Relaxed structures: Fm-3m CaSe(100) on Pnma SrH2(011)

6 cells of CaSe(100) on 2 of SrH2(011), with [011] along [01-1]; the film is strained by +0.6% and −1.7% in the plane and +0.4% along its normal. The learned potential PET-MAD placed the film on the substrate, for up to three pairs of terminations. DFT then relaxed up to 6 Å on each side of the interface, with the rest of the substrate held and the rest of the film rigid, and the same atoms of each slab alone.

The interface (42 Ca, 96 H, 42 Se and 48 Sr atoms), relaxed in r2SCAN+rVV10:
228
Lattice="0 8.2324 0 -12.638 0 0 0 0 53.76" pbc="T T F"
H -6.802 2.385 7.235
H -0.483 2.385 7.235
H -9 6.491 7.242
H -2.681 6.491 7.242
H -10.445 0.653 7.749
H -4.126 0.653 7.749
H -11.668 4.77 7.746
H -5.349 4.77 7.746
Sr -8.038 0.452 7.963
Sr -1.719 0.452 7.963
Sr -7.755 4.569 7.963
Sr -1.436 4.569 7.963
Sr -11.156 2.668 8.819
Sr -4.837 2.668 8.819
Sr -10.958 6.785 8.82
Sr -4.639 6.785 8.82
H -8.758 2.554 8.944
H -2.439 2.554 8.944
H -7.037 6.673 8.941
H -0.718 6.673 8.941
H -12.601 0.945 9.906
H -6.282 0.945 9.906
H -9.515 5.06 9.9
H -3.196 5.06 9.9
H -9.26 0.003 10.332
H -2.941 0.003 10.332
H -6.54 4.12 10.325
H -0.221 4.12 10.325
H -10.448 2.518 11.164
H -4.129 2.518 11.164
H -11.668 6.633 11.164
H -5.349 6.633 11.164
Sr -8.02 2.261 11.289
Sr -1.701 2.261 11.289
Sr -7.778 6.378 11.289
Sr -1.459 6.378 11.289
Sr -11.125 0.488 12.244
Sr -4.806 0.488 12.244
Sr -10.992 4.605 12.244
Sr -4.673 4.605 12.244
H -7.24 0.221 12.385
H -0.921 0.221 12.385
H -8.558 4.337 12.385
H -2.239 4.337 12.385
H -12.469 2.73 13.23
H -6.15 2.73 13.23
H -9.647 6.846 13.23
H -3.328 6.846 13.23
H -9.31 1.803 13.717
H -2.991 1.803 13.717
H -6.488 5.919 13.717
H -0.169 5.919 13.717
H -11.717 0.196 14.562
H -5.398 0.196 14.562
H -10.399 4.312 14.562
H -4.08 4.312 14.562
Sr -7.965 4.045 14.703
Sr -1.646 4.045 14.703
Sr -7.832 8.161 14.703
Sr -1.513 8.161 14.703
Sr -11.125 2.272 15.635
Sr -4.806 2.272 15.635
Sr -10.992 6.388 15.635
Sr -4.673 6.388 15.635
H -7.24 2.004 15.776
H -0.921 2.004 15.776
H -8.558 6.12 15.776
H -2.239 6.12 15.776
H -9.647 0.397 16.621
H -3.328 0.397 16.621
H -12.469 4.513 16.621
H -6.15 4.513 16.621
H -9.31 3.586 17.108
H -2.991 3.586 17.108
H -6.488 7.702 17.108
H -0.169 7.702 17.108
H -11.717 1.979 17.954
H -5.398 1.979 17.954
H -10.399 6.095 17.954
H -4.08 6.095 17.954
Sr -7.832 1.712 18.094
Sr -1.513 1.712 18.094
Sr -7.965 5.828 18.094
Sr -1.646 5.828 18.094
Sr -11.125 4.055 19.026
Sr -4.806 4.055 19.026
Sr -10.992 8.171 19.026
Sr -4.673 8.171 19.026
H -7.24 3.787 19.167
H -0.921 3.787 19.167
H -8.558 7.904 19.167
H -2.239 7.904 19.167
H -9.647 2.18 20.012
H -3.328 2.18 20.012
H -12.469 6.296 20.012
H -6.15 6.296 20.012
H -6.488 1.253 20.5
H -0.169 1.253 20.5
H -9.31 5.369 20.5
H -2.991 5.369 20.5
H -11.685 3.758 21.343
H -5.424 3.796 21.338
H -10.431 7.873 21.342
H -4.056 7.912 21.338
Sr -7.833 3.528 21.477
Sr -1.494 3.528 21.49
Sr -7.985 7.646 21.49
Sr -1.647 7.644 21.475
Sr -10.988 1.708 22.422
Sr -4.631 1.778 22.391
Sr -11.131 5.825 22.424
Sr -4.85 5.895 22.39
H -8.553 1.5 22.554
H -2.203 1.495 22.559
H -7.278 5.613 22.56
H -0.928 5.615 22.554
H -3.381 4.087 23.334
H -6.101 8.204 23.334
H -9.615 3.933 23.506
H -12.503 8.047 23.5
H -0.111 3.02 23.787
H -9.371 7.139 23.79
H -6.496 3.148 23.923
H -2.989 7.263 23.918
H -10.316 1.417 24.738
H -3.971 1.518 24.694
H -11.81 5.534 24.744
H -5.508 5.635 24.693
Sr -7.881 1.286 24.841
Sr -1.604 5.402 24.839
Sr -1.618 1.198 24.899
Sr -7.862 5.322 24.901
H -2.182 3.321 25.672
Sr -4.529 3.69 25.738
H -7.293 7.441 25.669
Sr -4.95 7.808 25.737
Sr -11.028 3.507 25.751
Sr -11.098 7.627 25.753
H -8.842 2.78 26.444
H -0.663 6.926 26.429
H -12.517 1.695 26.462
H -9.607 5.813 26.462
H -5.591 1.775 26.585
H -3.893 5.891 26.586
Se -2.728 0.083 28.534
Se -6.775 4.198 28.529
Se -10.99 0.016 28.735
Ca -0.543 2.035 28.683
Ca -8.868 2.125 28.7
Se -2.656 4.043 28.741
Se -11.152 4.135 28.731
Ca -8.958 6.15 28.686
Ca -0.635 6.245 28.697
Se -6.846 8.159 28.74
Ca -4.868 2 28.831
Ca -4.634 6.116 28.831
Ca -2.652 0.033 31.642
Se -8.948 2.094 31.649
Ca -6.851 4.149 31.642
Se -0.555 6.21 31.647
Ca -11.05 0.013 31.662
Se -0.532 2.047 31.666
Se -4.773 2.071 31.712
Ca -11.091 4.129 31.661
Ca -2.631 4.109 31.666
Se -8.97 6.163 31.667
Se -4.73 6.186 31.712
Ca -6.872 8.225 31.666
Se -11.07 0.012 34.625
Se -6.858 0.012 34.625
Se -2.645 0.012 34.625
Ca -8.964 2.071 34.625
Ca -4.752 2.071 34.625
Ca -0.539 2.071 34.625
Se -11.07 4.129 34.625
Se -6.858 4.129 34.625
Se -2.645 4.129 34.625
Ca -8.964 6.187 34.625
Ca -4.752 6.187 34.625
Ca -0.539 6.187 34.625
Ca -11.07 0.012 37.597
Ca -6.858 0.012 37.597
Ca -2.645 0.012 37.597
Se -8.964 2.071 37.597
Se -4.752 2.071 37.597
Se -0.539 2.071 37.597
Ca -11.07 4.129 37.597
Ca -6.858 4.129 37.597
Ca -2.645 4.129 37.597
Se -8.964 6.187 37.597
Se -4.752 6.187 37.597
Se -0.539 6.187 37.597
Se -11.07 0.012 40.569
Se -6.858 0.012 40.569
Se -2.645 0.012 40.569
Ca -8.964 2.071 40.569
Ca -4.752 2.071 40.569
Ca -0.539 2.071 40.569
Se -11.07 4.129 40.569
Se -6.858 4.129 40.569
Se -2.645 4.129 40.569
Ca -8.964 6.187 40.569
Ca -4.752 6.187 40.569
Ca -0.539 6.187 40.569
Se -8.964 2.071 43.513
Se -4.752 2.071 43.513
Se -0.539 2.071 43.513
Se -8.964 6.187 43.513
Se -4.752 6.187 43.513
Se -0.539 6.187 43.513
Ca -11.067 0.014 43.551
Ca -6.854 0.014 43.551
Ca -2.642 0.014 43.551
Ca -11.067 4.131 43.551
Ca -6.854 4.131 43.551
Ca -2.642 4.131 43.551
Ca -8.964 2.071 46.413
Ca -4.751 2.071 46.413
Ca -0.538 2.071 46.413
Ca -8.964 6.187 46.413
Ca -4.751 6.187 46.413
Ca -0.538 6.187 46.413
Se -11.07 0.012 46.529
Se -6.857 0.012 46.529
Se -2.645 0.012 46.529
Se -11.07 4.128 46.529
Se -6.857 4.128 46.529
Se -2.645 4.128 46.529

The strained slab of Fm-3m CaSe(100) alone (42 Ca and 42 Se atoms), relaxed in r2SCAN+rVV10:
84
Lattice="0 8.2324 0 -12.638 0 0 0 0 32" pbc="T T F"
Se -11.071 0.02 7.072
Se -6.857 0.02 7.072
Se -2.646 0.02 7.07
Se -11.07 4.137 7.071
Se -6.858 4.137 7.072
Se -2.644 4.137 7.073
Ca -8.964 2.078 7.186
Ca -4.752 2.08 7.19
Ca -0.539 2.079 7.185
Ca -8.963 6.195 7.186
Ca -4.752 6.196 7.185
Ca -0.539 6.196 7.186
Ca -11.071 0.021 10.043
Ca -6.858 0.019 10.043
Ca -2.646 0.02 10.042
Ca -11.071 4.137 10.042
Ca -6.859 4.137 10.043
Ca -2.645 4.137 10.043
Se -8.965 2.079 10.085
Se -4.752 2.079 10.083
Se -0.54 2.078 10.085
Se -8.965 6.196 10.085
Se -4.752 6.195 10.085
Se -0.54 6.196 10.084
Se -11.07 0.022 13.026
Se -6.857 0.022 13.026
Se -2.644 0.022 13.026
Ca -8.963 2.08 13.026
Ca -4.751 2.08 13.026
Ca -0.538 2.08 13.026
Se -11.07 4.138 13.026
Se -6.857 4.138 13.026
Se -2.644 4.138 13.026
Ca -8.963 6.196 13.026
Ca -4.751 6.196 13.026
Ca -0.538 6.196 13.026
Ca -11.07 0.022 15.998
Ca -6.857 0.022 15.998
Ca -2.644 0.022 15.998
Se -8.963 2.08 15.998
Se -4.751 2.08 15.998
Se -0.538 2.08 15.998
Ca -11.07 4.138 15.998
Ca -6.857 4.138 15.998
Ca -2.644 4.138 15.998
Se -8.963 6.196 15.998
Se -4.751 6.196 15.998
Se -0.538 6.196 15.998
Se -11.07 0.022 18.97
Se -6.857 0.022 18.97
Se -2.644 0.022 18.97
Ca -8.963 2.08 18.97
Ca -4.751 2.08 18.97
Ca -0.538 2.08 18.97
Se -11.07 4.138 18.97
Se -6.857 4.138 18.97
Se -2.644 4.138 18.97
Ca -8.963 6.196 18.97
Ca -4.751 6.196 18.97
Ca -0.538 6.196 18.97
Se -8.964 2.08 21.914
Se -4.751 2.08 21.914
Se -0.538 2.08 21.914
Se -8.964 6.196 21.914
Se -4.751 6.196 21.914
Se -0.538 6.196 21.914
Ca -11.066 0.024 21.952
Ca -6.853 0.024 21.952
Ca -2.641 0.024 21.952
Ca -11.066 4.14 21.952
Ca -6.853 4.14 21.952
Ca -2.641 4.14 21.952
Ca -8.963 2.08 24.814
Ca -4.75 2.08 24.814
Ca -0.538 2.08 24.814
Ca -8.963 6.196 24.814
Ca -4.75 6.196 24.814
Ca -0.538 6.196 24.814
Se -11.069 0.021 24.93
Se -6.857 0.021 24.93
Se -2.644 0.021 24.93
Se -11.069 4.138 24.93
Se -6.857 4.138 24.93
Se -2.644 4.138 24.93
